Relaxed structures from a DFT study of F on Te's site at the intrinsic stacking fault on (111) in CdTe (F-43m)

They can include metastable forms and reference structures, such as a clean host or a free molecule. Learned potentials proposed many of the starting structures, and made any amorphous part.

A guest at one site (Cd60FTe59, charge +1), relaxed in r2SCAN:
120
Lattice="13.9106 -8.0313 0 0 16.0625 0 0 0 18.9464" pbc="T T T"
Cd 4.661 -0.014 0.006
Cd 2.319 4.043 0.006
Cd 13.887 8.017 0.006
Te 11.57 -4.003 2.808
Te 4.644 -0.004 2.846
Te 9.282 -0.002 2.812
Te 13.908 0.01 2.811
Te 2.318 4.025 2.846
Te 6.976 4.028 2.808
Te 11.585 4.009 2.812
Te 4.639 8.041 2.812
Te 9.264 8.029 2.811
Te 13.902 8.027 2.846
Te 2.318 12.023 2.808
Te 6.962 12.041 2.811
Cd 13.88 -5.336 3.722
Cd 4.667 2.695 3.722
Cd 2.318 6.714 3.75
Cd 11.573 6.682 3.75
Cd 2.318 14.69 3.722
Cd 6.973 -1.349 3.75
Cd 11.602 -1.331 3.77
Cd 9.274 2.665 3.77
Cd 13.899 2.682 3.77
Cd 6.945 6.701 3.77
Cd 4.648 10.714 3.77
Cd 9.272 10.697 3.77
Te 13.849 -5.319 6.59
Te 6.988 -1.358 6.598
Te 11.611 -1.336 6.618
Te 4.695 2.712 6.59
Te 9.263 2.66 6.618
Te 13.898 2.695 6.618
Te 2.317 6.733 6.597
Te 6.934 6.695 6.618
Te 11.557 6.674 6.597
Te 4.647 10.726 6.618
Te 9.281 10.691 6.618
Te 2.317 14.656 6.59
Cd 2.317 1.34 6.867
Cd 4.688 -2.669 7.578
Cd 9.305 -2.695 7.561
Cd 6.974 1.29 7.578
Cd 11.591 1.339 7.582
Cd 9.239 5.336 7.561
Cd 0.031 5.397 7.578
Cd 4.603 5.397 7.578
Cd 13.857 5.362 7.578
Cd 11.571 9.321 7.578
Cd 2.317 9.408 7.561
Cd 6.954 9.371 7.582
Te 11.748 -6.7 10.416
Te 9.302 -2.693 10.402
Te 4.564 -2.537 10.417
Te 6.797 1.332 10.417
Te 11.591 1.339 10.426
Te 0.084 5.222 10.417
Te 4.551 5.222 10.417
Te 9.244 5.338 10.402
Te 2.318 9.404 10.402
Te 6.954 9.37 10.427
Te 0.071 13.525 10.417
F 2.318 1.339 11.131
Cd 9.348 -5.388 11.337
Cd 6.982 -1.354 11.348
Cd 11.659 -1.386 11.337
Cd 9.197 2.643 11.337
Cd 6.886 6.645 11.337
Cd 2.318 6.725 11.347
Cd 11.564 6.677 11.347
Cd 0.007 10.791 11.337
Cd 4.628 10.791 11.337
Cd 2.317 -1.062 11.434
Cd 0.238 2.54 11.433
Cd 4.396 2.539 11.434
Te 2.318 -1.287 14.237
Te 6.973 -1.349 14.187
Te 11.611 -1.347 14.179
Te 0.044 2.652 14.237
Te 4.592 2.651 14.237
Te 9.257 2.665 14.179
Te 13.908 2.698 14.179
Te 2.318 6.714 14.187
Te 6.936 6.684 14.179
Te 11.574 6.682 14.187
Te 4.639 10.729 14.179
Te 9.29 10.696 14.179
Cd 4.653 -2.667 15.14
Cd 9.295 -2.689 15.131
Cd 6.955 1.32 15.139
Cd 11.592 1.338 15.115
Cd 9.253 5.342 15.131
Cd 0.017 5.363 15.139
Cd 4.62 5.363 15.14
Cd 13.894 5.364 15.139
Cd 2.318 9.395 15.131
Cd 6.955 9.37 15.115
Cd 11.593 9.351 15.14
Cd 2.318 1.338 15.294
Te 11.593 -6.693 17.978
Te 4.637 -2.676 17.978
Te 9.273 -2.676 17.968
Te 6.954 1.338 17.978
Te 11.592 1.338 17.957
Te 0.001 5.353 17.978
Te 4.636 5.354 17.978
Te 9.275 5.354 17.968
Te 2.319 9.369 17.968
Te 6.956 9.37 17.956
Te 0 13.387 17.978
Te 2.319 1.339 18.093
Cd 11.588 -4.013 18.912
Cd 9.28 0.001 18.913
Cd 13.907 0.005 18.913
Cd 6.96 4.019 18.912
Cd 11.59 4.009 18.913
Cd 4.641 8.037 18.913
Cd 9.267 8.032 18.913
Cd 2.319 12.041 18.912
Cd 6.958 12.041 18.913

A guest at one site (Cd60FTe59, charge +1), relaxed in r2SCAN:
120
Lattice="13.9106 -8.0313 0 0 16.0625 0 0 0 18.9464" pbc="T T T"
Cd 11.62 -4.025 0.012
Cd 0.014 0.009 -0.002
Cd 4.655 0.006 0.027
Cd 9.312 0.002 0.007
Cd 2.332 4.029 0.027
Cd 4.657 8.065 0.007
Cd 2.324 12.077 0.012
Cd 6.957 4.017 0.075
Te 6.949 -4.003 2.805
Te -0.001 0 2.844
Te 9.29 -0.004 2.845
Te 11.589 4.007 2.799
Te 0.007 8.02 2.805
Te 4.641 8.048 2.845
Te 9.264 8.033 2.799
Te 11.617 -4.035 2.857
Te 4.631 0.006 2.875
Te 2.32 4.008 2.875
Te 6.907 3.989 2.921
Te 2.313 12.079 2.856
Cd 13.906 2.668 3.742
Cd 11.573 6.682 3.734
Cd 9.263 10.71 3.742
Cd 2.31 -1.311 3.833
Cd 6.966 -1.339 3.773
Cd 11.61 -1.348 3.773
Cd 0.019 2.657 3.833
Cd 9.278 2.678 3.773
Cd 2.322 6.703 3.773
Cd 6.957 6.697 3.772
Cd 4.637 10.729 3.773
Cd 4.585 2.648 3.918
Te 11.598 -1.354 6.62
Te 6.962 -1.333 6.618
Te 13.888 2.643 6.589
Te 9.261 2.669 6.621
Te 2.327 6.696 6.618
Te 6.941 6.686 6.621
Te 11.558 6.673 6.575
Te 4.626 10.721 6.62
Te 9.232 10.706 6.589
Te 13.88 -5.367 6.707
Te 2.292 14.705 6.706
Te 4.485 2.59 6.805
Cd 6.93 1.352 7.535
Cd 4.635 5.326 7.535
Cd 13.849 5.307 7.52
Cd 11.52 9.341 7.521
Cd 4.665 -2.679 7.577
Cd 9.276 -2.689 7.557
Cd 11.574 1.319 7.573
Cd 9.257 5.346 7.566
Cd 0.012 5.38 7.578
Cd 2.309 9.378 7.557
Cd 6.93 9.365 7.573
Cd 2.13 1.23 7.814
F 1.695 0.978 10.162
Te 9.294 -2.656 10.405
Te 4.568 -2.518 10.416
Te 7.03 1.304 10.401
Te 11.672 1.291 10.418
Te 0.102 5.216 10.417
Te 9.224 5.326 10.414
Te 4.643 5.438 10.401
Te 13.848 5.376 10.366
Te 11.579 9.307 10.366
Te 2.346 9.378 10.405
Te 6.953 9.464 10.419
Cd 2.166 -1.153 11.183
Cd 0.085 2.452 11.183
Cd 9.317 -5.321 11.37
Cd 6.972 -1.363 11.425
Cd 11.673 -1.418 11.357
Cd 9.368 2.64 11.37
Cd 2.304 6.721 11.425
Cd 11.521 6.653 11.378
Cd 6.97 6.794 11.37
Cd 0.05 10.73 11.37
Cd 4.607 10.819 11.357
Cd 5.246 3.03 11.616
Te 2.331 -1.25 14.051
Te 0.082 2.646 14.051
Te 9.324 -5.34 14.205
Te 6.994 -1.322 14.248
Te 11.642 -1.343 14.196
Te 9.313 2.686 14.212
Te 2.352 6.72 14.248
Te 6.981 6.724 14.212
Te 11.597 6.696 14.208
Te 0.036 10.746 14.205
Te 4.657 10.755 14.196
Te 4.682 2.704 14.305
Cd 11.665 -6.676 15.108
Cd 4.621 -2.621 15.111
Cd 11.641 1.342 15.145
Cd 0.04 5.314 15.112
Cd 6.982 9.411 15.145
Cd 0.05 13.441 15.108
Cd 9.326 -2.672 15.172
Cd 2.308 1.334 15.191
Cd 7.025 1.347 15.219
Cd 4.679 5.411 15.219
Cd 9.283 5.361 15.182
Cd 2.348 9.414 15.172
Te 11.626 -6.682 17.956
Te 9.305 -2.674 18.008
Te 4.624 -2.645 17.961
Te 6.981 1.347 18.048
Te 11.62 1.339 17.98
Te 2.342 1.353 18.008
Te 0.021 5.328 17.961
Te 4.656 5.373 18.048
Te 9.265 5.35 18.017
Te 2.336 9.397 18.008
Te 6.968 9.395 17.98
Te 0.025 13.411 17.956
Cd 6.951 -3.983 18.906
Cd 11.618 4.026 18.9
Cd 0.025 8.013 18.906
Cd 9.295 8.05 18.901

A guest at one site (Cd60FTe59, charge +1), relaxed in r2SCAN:
120
Lattice="13.9106 -8.0313 0 0 16.0625 0 0 0 18.9464" pbc="T T T"
Cd 11.594 -4.024 0.047
Cd 2.318 4.012 0.016
Cd 6.952 4.007 0.047
Te 4.633 -0.011 2.836
Te 9.288 -0.011 2.829
Te 11.597 4.011 2.798
Te 0 8.017 2.831
Te 4.635 8.017 2.831
Te 9.258 8.02 2.829
Te 2.318 12.039 2.813
Te 6.95 12.043 2.798
Te 0.002 16.052 2.836
Te 11.623 -4.054 2.887
Te 2.318 3.988 2.861
Te 6.924 3.977 2.887
Cd 6.964 -1.35 3.749
Cd 13.909 2.668 3.747
Cd 11.582 6.681 3.749
Cd 4.638 10.7 3.747
Cd 11.598 -1.359 3.771
Cd 9.288 2.67 3.756
Cd 2.318 6.679 3.767
Cd 6.948 6.672 3.771
Cd 9.259 10.701 3.756
Cd 2.318 14.708 3.767
Cd 0.033 2.635 3.861
Cd 4.604 2.635 3.861
Te 6.971 -1.351 6.592
Te 11.597 -1.379 6.617
Te 13.901 2.632 6.589
Te 9.29 2.66 6.603
Te 2.318 6.669 6.614
Te 6.949 6.652 6.616
Te 11.575 6.68 6.593
Te 4.645 10.663 6.59
Te 9.257 10.691 6.603
Te 2.318 14.608 6.613
Te 0.08 2.593 6.731
Te 4.556 2.592 6.73
Cd 6.964 1.334 7.505
Cd 0.005 5.311 7.524
Cd 4.631 5.31 7.525
Cd 13.864 5.298 7.526
Cd 2.318 9.354 7.545
Cd 11.582 9.365 7.506
Cd 4.683 13.329 7.526
Cd 9.271 -2.7 7.559
Cd 11.594 1.299 7.554
Cd 9.276 5.332 7.559
Cd 6.952 9.33 7.554
Cd 2.318 1.118 7.743
F 2.317 0.617 9.896
Te 9.301 -2.674 10.408
Te 4.666 -2.641 10.367
Te 7.014 1.289 10.376
Te 11.625 1.369 10.4
Te 0.027 5.407 10.393
Te 4.608 5.407 10.393
Te 9.245 5.357 10.408
Te 13.88 5.39 10.367
Te 11.532 9.32 10.376
Te 2.318 9.374 10.395
Te 6.921 9.4 10.4
Cd 2.317 -1.245 11.083
Cd 6.984 -1.377 11.407
Cd 11.594 -1.291 11.364
Cd 9.311 2.68 11.361
Cd 6.952 6.74 11.364
Cd 11.562 6.655 11.407
Cd 9.235 10.711 11.36
Cd 0.033 10.751 11.359
Cd 4.603 10.751 11.359
Cd 2.317 6.742 11.456
Cd 13.381 -5.07 11.56
Cd 5.165 2.962 11.561
Te 2.318 -1.274 13.984
Te 9.269 -5.336 14.201
Te 6.966 -1.323 14.229
Te 11.594 -1.316 14.205
Te 9.277 2.696 14.202
Te 6.952 6.715 14.206
Te 11.58 6.709 14.23
Te 0.008 10.746 14.195
Te 4.627 10.746 14.194
Te 13.899 -5.332 14.269
Te 4.647 2.698 14.269
Te 2.318 6.712 14.268
Cd 4.589 -2.619 15.091
Cd 2.317 1.285 15.143
Cd 0.047 13.443 15.091
Cd 9.288 -2.667 15.177
Cd 13.893 -2.633 15.211
Cd 6.992 1.345 15.195
Cd 11.605 1.368 15.15
Cd 4.653 5.397 15.211
Cd 9.259 5.364 15.177
Cd 2.318 9.414 15.164
Cd 6.941 9.399 15.15
Cd 11.555 9.377 15.194
Te 4.617 -2.653 17.938
Te 0.019 13.41 17.938
Te 9.29 -2.679 18.01
Te 13.906 -2.677 18.035
Te 2.318 1.345 17.971
Te 6.963 1.34 18.021
Te 11.601 1.351 17.983
Te 4.641 5.354 18.035
Te 9.256 5.352 18.01
Te 2.318 9.383 17.996
Te 6.946 9.382 17.983
Te 11.583 9.371 18.021
Cd 6.934 -3.993 18.9
Cd 0.002 0.002 18.94
Cd 4.633 0.001 18.94
Cd 9.294 0.002 18.94
Cd 11.612 4.038 18.9
Cd 0.002 8.045 18.943
Cd 4.634 8.046 18.942
Cd 9.253 8.033 18.94
Cd 2.318 12.065 18.923

A guest at one site (Cd60FTe59, charge +1), relaxed in r2SCAN:
120
Lattice="13.9106 -8.0313 0 0 16.0625 0 0 0 18.9464" pbc="T T T"
Cd 13.905 0.02 0.002
Cd 2.315 4.03 0.01
Cd 9.253 8.026 0.002
Cd 13.896 8.027 0.01
Te 11.576 -4.006 2.839
Te 4.634 0.001 2.838
Te 9.278 0.004 2.812
Te 6.971 4.023 2.821
Te 11.596 4.015 2.823
Te 0.001 8.042 2.842
Te 4.639 8.028 2.823
Te 9.265 8.025 2.842
Te 2.32 12.03 2.821
Te 6.954 12.041 2.812
Te 0.001 0.001 2.854
Te 2.319 4.014 2.854
Cd 6.966 -1.345 3.734
Cd 4.665 2.689 3.747
Cd 2.322 14.694 3.747
Cd 13.888 -5.341 3.756
Cd 11.591 -1.325 3.769
Cd 9.282 2.674 3.765
Cd 13.908 2.688 3.787
Cd 2.322 6.702 3.764
Cd 6.945 6.69 3.787
Cd 11.586 6.685 3.764
Cd 4.644 10.703 3.765
Cd 9.261 10.703 3.769
Te 13.873 -5.333 6.629
Te 6.99 -1.358 6.58
Te 11.588 -1.323 6.615
Te 4.71 2.706 6.613
Te 9.282 2.674 6.608
Te 2.326 6.715 6.614
Te 6.939 6.677 6.632
Te 11.576 6.675 6.614
Te 0.005 10.73 6.633
Te 4.644 10.702 6.608
Te 9.258 10.704 6.615
Te 2.329 14.646 6.614
Cd 2.348 1.322 6.953
Cd 0.005 5.402 7.533
Cd 11.553 9.341 7.533
Cd 4.707 -2.694 7.56
Cd 9.292 -2.688 7.577
Cd 7.005 1.286 7.56
Cd 11.601 1.353 7.577
Cd 9.256 5.34 7.577
Cd 4.612 5.388 7.618
Cd 13.869 5.359 7.618
Cd 2.322 9.392 7.577
Cd 6.947 9.355 7.577
Te 4.685 -2.662 10.395
Te 9.336 -2.713 10.417
Te 6.966 1.289 10.395
Te 11.624 1.415 10.419
Te 4.571 5.16 10.446
Te 0.027 5.414 10.39
Te 9.279 5.358 10.418
Te 6.905 9.304 10.419
Te 11.554 9.317 10.39
Te 2.318 9.363 10.418
Te 0.135 13.54 10.447
F 2.989 0.951 10.937
Cd 7.026 -1.379 11.36
Cd 11.606 -1.261 11.358
Cd 2.508 -1.159 11.39
Cd 4.576 2.423 11.391
Cd 9.256 2.683 11.366
Cd 6.89 6.595 11.356
Cd 11.621 6.639 11.407
Cd 2.38 6.695 11.407
Cd 4.623 10.721 11.366
Cd 9.213 10.657 11.358
Cd 0.052 10.814 11.356
Cd 13.387 -5.052 11.587
Te 2.319 -1.319 14.208
Te 6.962 -1.342 14.198
Te 11.592 -1.33 14.199
Te 4.62 2.666 14.208
Te 9.261 2.673 14.204
Te 2.312 6.703 14.233
Te 6.939 6.683 14.197
Te 11.58 6.693 14.233
Te 0 10.727 14.197
Te 4.634 10.721 14.204
Te 9.267 10.704 14.199
Te -0.001 2.677 14.287
Cd 9.275 -2.678 15.149
Cd 11.592 1.352 15.142
Cd 6.944 9.363 15.142
Cd 4.642 -2.666 15.154
Cd 13.899 -2.644 15.194
Cd 2.362 1.313 15.206
Cd 6.949 1.328 15.154
Cd 9.253 5.345 15.156
Cd 4.629 5.355 15.159
Cd 13.906 5.361 15.159
Cd 2.316 9.393 15.156
Cd 11.558 9.363 15.194
Te 4.635 -2.669 17.99
Te 9.273 -2.677 17.984
Te 13.904 -2.665 18.023
Te 2.301 1.348 18.027
Te 6.947 1.336 17.99
Te 11.592 1.346 17.98
Te 4.633 5.347 17.995
Te 9.271 5.356 17.992
Te 2.316 9.371 17.992
Te 6.949 9.366 17.98
Te 11.578 9.369 18.023
Te 0.004 13.392 17.995
Cd 11.582 -4.01 18.944
Cd 4.632 0.003 18.941
Cd 9.275 0.004 18.917
Cd 6.957 4.013 18.927
Cd 11.593 4.019 18.928
Cd 4.634 8.029 18.928
Cd 2.322 12.047 18.927
Cd 6.953 12.044 18.917

A guest at one site (Cd60FTe59, charge +1), relaxed in r2SCAN:
120
Lattice="13.9106 -8.0313 0 0 16.0625 0 0 0 18.9464" pbc="T T T"
Cd 4.635 -0.031 0.044
Cd 2.291 4.031 0.044
Cd 6.981 4.032 0.044
Te 11.578 -4.006 2.815
Te 0.01 0.007 2.788
Te 9.262 0.007 2.788
Te 13.895 0.007 2.815
Te 11.605 4.025 2.815
Te 4.636 8.019 2.788
Te 9.288 8.039 2.815
Te 2.319 12.031 2.815
Te 6.953 12.031 2.815
Te 4.636 -0.005 2.865
Te 2.313 4.019 2.865
Te 6.959 4.019 2.865
Cd 9.273 -5.354 3.775
Cd 13.886 -5.357 3.754
Cd 6.97 -1.357 3.753
Cd 11.575 -1.329 3.758
Cd 4.636 2.678 3.789
Cd 9.296 2.674 3.753
Cd 2.309 6.715 3.754
Cd 6.963 6.715 3.754
Cd 11.608 6.703 3.758
Cd -0.001 10.709 3.775
Cd 4.636 10.69 3.758
Cd 2.303 14.706 3.754
Te 9.273 -5.354 6.618
Te 13.889 -5.349 6.595
Te 6.96 -1.359 6.595
Te 11.576 -1.329 6.603
Te 4.636 2.678 6.648
Te 9.294 2.682 6.594
Te 2.303 6.708 6.595
Te 6.969 6.708 6.595
Te 11.607 6.702 6.603
Te -0.001 10.709 6.618
Te 4.636 10.691 6.603
Te 2.312 14.704 6.594
Cd 13.898 -2.67 7.528
Cd 2.28 1.317 7.505
Cd 6.993 1.317 7.506
Cd 4.636 5.399 7.505
Cd 9.285 5.361 7.528
Cd 4.636 13.372 7.528
Cd 9.275 -2.682 7.572
Cd 11.597 1.34 7.572
Cd 13.908 5.349 7.572
Cd 2.314 9.375 7.572
Cd 6.958 9.375 7.572
Cd 11.586 9.371 7.572
Te 11.6 -6.678 10.422
Te 9.256 -2.676 10.422
Te 13.879 -2.659 10.382
Te 2.25 1.3 10.377
Te 7.021 1.3 10.378
Te 11.582 1.353 10.422
Te 4.636 5.433 10.378
Te 9.303 5.372 10.382
Te 2.309 9.355 10.422
Te 6.963 9.355 10.422
Te 0.016 13.386 10.422
Te 4.636 13.35 10.382
Cd 4.635 2.678 10.58
Cd 9.273 -5.354 11.378
Cd 13.891 -5.303 11.374
Cd 6.92 -1.38 11.374
Cd 11.567 -1.324 11.364
Cd 9.292 2.728 11.374
Cd 2.264 6.684 11.374
Cd 7.008 6.684 11.374
Cd 11.616 6.707 11.364
Cd -0.001 10.709 11.378
Cd 4.636 10.68 11.364
Cd 2.353 14.682 11.374
Te 9.273 -5.354 14.221
Te 11.569 -1.325 14.206
Te 2.401 -1.209 14.212
Te 6.87 -1.21 14.212
Te 0.153 2.685 14.212
Te 9.119 2.686 14.212
Te 2.387 6.556 14.212
Te 6.884 6.555 14.212
Te 11.614 6.706 14.205
Te -0.001 10.708 14.221
Te 4.636 10.682 14.206
F 4.636 2.677 14.913
Cd 11.664 -6.659 15.127
Cd 9.207 -2.631 15.127
Cd 11.519 1.373 15.127
Cd 2.324 9.291 15.127
Cd 6.948 9.29 15.127
Cd 0.065 13.431 15.127
Cd 13.888 -2.665 15.153
Cd 2.559 1.478 15.21
Cd 6.715 1.477 15.21
Cd 4.635 5.076 15.21
Cd 9.294 5.367 15.153
Cd 4.635 13.361 15.153
Te 11.606 -6.675 17.965
Te 9.25 -2.673 17.965
Te 13.903 -2.673 17.99
Te 2.367 1.367 18.01
Te 6.904 1.368 18.011
Te 11.576 1.357 17.965
Te 4.636 5.297 18.01
Te 9.28 5.358 17.991
Te 2.309 9.348 17.965
Te 6.962 9.347 17.965
Te 0.022 13.39 17.965
Te 4.636 13.377 17.991
Cd 11.574 -4.001 18.924
Cd 0.009 0.006 18.89
Cd 9.262 0.006 18.89
Cd 13.888 0.007 18.924
Cd 11.609 4.03 18.924
Cd 4.636 8.019 18.89
Cd 9.294 8.039 18.924
Cd 2.322 12.025 18.924
Cd 6.95 12.024 18.924

A guest at one site (Cd60FTe59, charge +1), relaxed in r2SCAN:
120
Lattice="13.9106 -8.0313 0 0 16.0625 0 0 0 18.9464" pbc="T T T"
Cd 11.54 -4.023 0.012
Cd 13.867 0.005 0.016
Cd 6.926 4 0.001
Cd 11.565 4.003 0.016
Cd 9.248 8.015 0.016
Cd 13.85 7.997 0.049
Cd 2.286 12.006 0.012
Cd 6.937 12.007 0.016
Te 11.586 -4.024 2.847
Te 4.626 -0.003 2.827
Te 9.227 0.001 2.77
Te 13.896 -0.005 2.849
Te 2.31 4.009 2.827
Te 6.935 4.004 2.829
Te 11.57 4 2.85
Te 4.614 7.991 2.77
Te 9.249 8.021 2.85
Te 2.308 12.047 2.847
Te 6.943 12.038 2.849
Te 13.893 8.021 2.87
Cd 11.548 -1.329 3.745
Cd 4.623 10.666 3.745
Cd 2.314 -1.336 3.811
Cd 6.943 -1.341 3.792
Cd -0.001 2.673 3.811
Cd 4.622 2.669 3.785
Cd 9.249 2.653 3.782
Cd 13.9 2.675 3.786
Cd 2.31 6.684 3.792
Cd 6.922 6.684 3.782
Cd 11.565 6.678 3.788
Cd 9.266 10.701 3.786
Te 9.279 -5.35 6.624
Te 6.948 -1.32 6.637
Te 11.579 -1.336 6.593
Te 4.636 2.677 6.638
Te 9.256 2.664 6.627
Te 2.33 6.678 6.637
Te 6.934 6.685 6.627
Te 11.596 6.696 6.623
Te 0.005 10.711 6.624
Te 4.632 10.697 6.593
Te 2.322 -1.298 6.663
Te 0.036 2.661 6.663
Cd 13.895 -2.673 7.549
Cd 11.593 1.337 7.547
Cd 9.274 5.355 7.532
Cd 6.954 9.372 7.547
Cd 4.632 13.371 7.549
Cd 11.597 -6.688 7.565
Cd 9.268 -2.67 7.562
Cd 6.936 1.353 7.621
Cd 4.64 5.331 7.621
Cd 2.321 9.362 7.562
Cd 0.006 13.388 7.565
Cd 2.361 1.364 7.702
Te 11.611 -6.688 10.417
Te 9.275 -2.663 10.413
Te 13.9 -2.678 10.404
Te 11.626 1.341 10.396
Te 9.3 5.37 10.38
Te 2.331 9.364 10.413
Te 6.974 9.399 10.396
Te 0.012 13.4 10.417
Te 4.63 13.378 10.404
Te 6.98 1.348 10.499
Te 4.657 5.372 10.499
Te 2.466 1.424 10.594
Cd 2.325 -1.313 11.328
Cd 0.025 2.671 11.328
Cd 9.336 2.704 11.326
Cd 7.009 6.734 11.326
Cd 9.294 -5.338 11.36
Cd 6.945 -1.369 11.365
Cd 11.591 -1.327 11.361
Cd 2.286 6.7 11.366
Cd 11.601 6.699 11.367
Cd 0.023 10.719 11.36
Cd 4.646 10.703 11.361
Cd 4.818 2.783 11.604
F 5.251 3.032 13.952
Te 9.198 -5.311 14.207
Te 13.83 -5.313 14.194
Te 11.566 -1.352 14.207
Te 6.861 -1.201 14.205
Te 9.276 2.739 14.171
Te 2.39 6.544 14.206
Te 7.01 6.666 14.171
Te 11.633 6.717 14.215
Te -0.001 10.622 14.207
Te 4.611 10.693 14.207
Te 2.313 14.635 14.194
Cd 6.86 1.559 14.982
Cd 4.78 5.161 14.981
Cd 9.192 -2.609 15.15
Cd 2.336 9.267 15.15
Cd 13.898 -2.638 15.201
Cd 11.549 1.317 15.163
Cd 13.891 5.256 15.166
Cd 9.336 5.391 15.183
Cd 6.914 9.345 15.163
Cd 11.497 9.403 15.166
Cd 4.663 13.356 15.202
Cd 1.716 0.992 15.382
Te 6.853 1.379 17.844
Te 4.62 5.247 17.843
Te 9.224 -2.68 17.985
Te 13.865 -2.677 18.02
Te 11.545 1.333 17.994
Te 9.251 5.342 18.01
Te 13.889 5.332 18.004
Te 2.291 9.328 17.985
Te 6.926 9.333 17.995
Te 11.561 9.363 18.003
Te 4.614 13.346 18.02
Te 2.285 1.32 18.066
Cd 4.646 -0.042 18.937
Cd 9.177 0.023 18.862
Cd 2.286 4.045 18.937
Cd 4.608 7.937 18.862

A guest at one site (Cd60FTe59, charge +1), relaxed in r2SCAN:
120
Lattice="13.9106 -8.0313 0 0 16.0625 0 0 0 18.9464" pbc="T T T"
Cd 11.586 -4.035 0.013
Cd 4.636 -0.086 0.021
Cd 9.286 -0.03 0.039
Cd 13.9 -0.002 0.001
Cd 11.597 3.996 0.013
Cd 9.282 8.029 0.001
Cd 13.896 8.002 0.04
Cd 2.296 11.998 0.02
Cd 6.976 11.998 0.02
Te 6.957 -4.017 2.85
Te 11.605 -4.022 2.845
Te 4.636 -0.003 2.85
Te 2.327 4.017 2.811
Te 6.945 4.017 2.81
Te 11.577 4.009 2.845
Te 0 8.035 2.833
Te 4.636 7.998 2.751
Te 9.272 8.035 2.833
Te 2.315 12.045 2.85
Te 9.269 -0.009 2.86
Te 0.003 16.054 2.861
Cd 4.636 10.668 3.736
Cd 9.281 -5.354 3.783
Cd 2.322 -1.342 3.815
Cd 6.95 -1.342 3.815
Cd 11.602 -1.342 3.78
Cd 0.018 2.676 3.79
Cd 4.636 2.682 3.78
Cd 9.253 2.676 3.79
Cd 13.901 2.678 3.783
Cd 2.326 6.696 3.762
Cd 6.946 6.696 3.762
Cd 11.581 6.689 3.78
Te 9.28 -5.334 6.618
Te 11.591 -1.324 6.615
Te 0.027 2.678 6.636
Te 4.636 2.701 6.624
Te 9.245 2.678 6.636
Te 13.903 2.697 6.618
Te 2.316 6.708 6.6
Te 6.956 6.708 6.6
Te 11.592 6.707 6.615
Te 4.636 10.713 6.582
Te 2.324 -1.299 6.657
Te 6.948 -1.299 6.657
Cd 13.909 -2.665 7.546
Cd 9.274 5.366 7.546
Cd 2.317 9.387 7.538
Cd 6.955 9.387 7.538
Cd 11.598 -6.676 7.552
Cd 9.272 -2.657 7.557
Cd 2.349 1.377 7.648
Cd 6.923 1.376 7.648
Cd 11.585 1.355 7.552
Cd 4.636 5.378 7.551
Cd 0.001 13.405 7.557
Cd 4.636 13.381 7.554
Te 11.586 -6.673 10.402
Te 4.636 -2.663 10.408
Te 13.897 -2.663 10.394
Te 9.272 -2.634 10.407
Te 11.597 1.359 10.402
Te 9.286 5.368 10.394
Te 4.636 5.472 10.402
Te 2.307 9.419 10.385
Te 6.966 9.419 10.385
Te 0 13.428 10.407
Te 2.402 1.42 10.522
Te 6.87 1.42 10.522
Cd 9.277 -5.312 11.344
Cd 2.324 -1.3 11.315
Cd 6.949 -1.3 11.315
Cd 0 2.683 11.31
Cd 9.272 2.683 11.31
Cd 13.906 2.719 11.344
Cd 2.275 6.753 11.322
Cd 6.997 6.753 11.322
Cd 4.636 10.718 11.348
Cd 11.596 -1.314 11.357
Cd 11.587 6.717 11.357
Cd 4.636 2.899 11.532
F 4.636 3.398 13.685
Te 13.861 -5.303 14.179
Te 6.932 -1.397 14.184
Te 11.564 -1.339 14.206
Te 9.321 2.728 14.179
Te 2.298 6.66 14.162
Te 6.975 6.66 14.162
Te 11.618 6.693 14.206
Te 0.024 10.679 14.192
Te 4.636 10.691 14.195
Te 9.248 10.678 14.192
Te 2.34 14.666 14.184
Cd 4.636 5.252 14.889
Cd 9.276 -2.729 15.16
Cd 13.889 -2.63 15.189
Cd 11.621 1.338 15.155
Cd 13.906 5.303 15.161
Cd 9.294 5.402 15.189
Cd 2.338 9.329 15.152
Cd 6.934 9.329 15.152
Cd 11.561 9.369 15.156
Cd 4.636 13.33 15.222
Cd 1.805 1.052 15.352
Cd 7.467 1.052 15.351
Te 4.636 5.26 17.782
Te 9.269 -2.695 17.998
Te 13.898 -2.683 18.008
Te 11.577 1.326 17.993
Te 9.285 5.348 18.008
Te 2.318 9.333 17.984
Te 6.953 9.333 17.984
Te 11.605 9.357 17.993
Te 4.636 13.323 18.032
Te 0.003 13.368 17.998
Te 2.331 1.327 18.053
Te 6.94 1.327 18.053
Cd 4.636 7.925 18.844
Cd 2.334 4.057 18.924
Cd 6.938 4.057 18.923
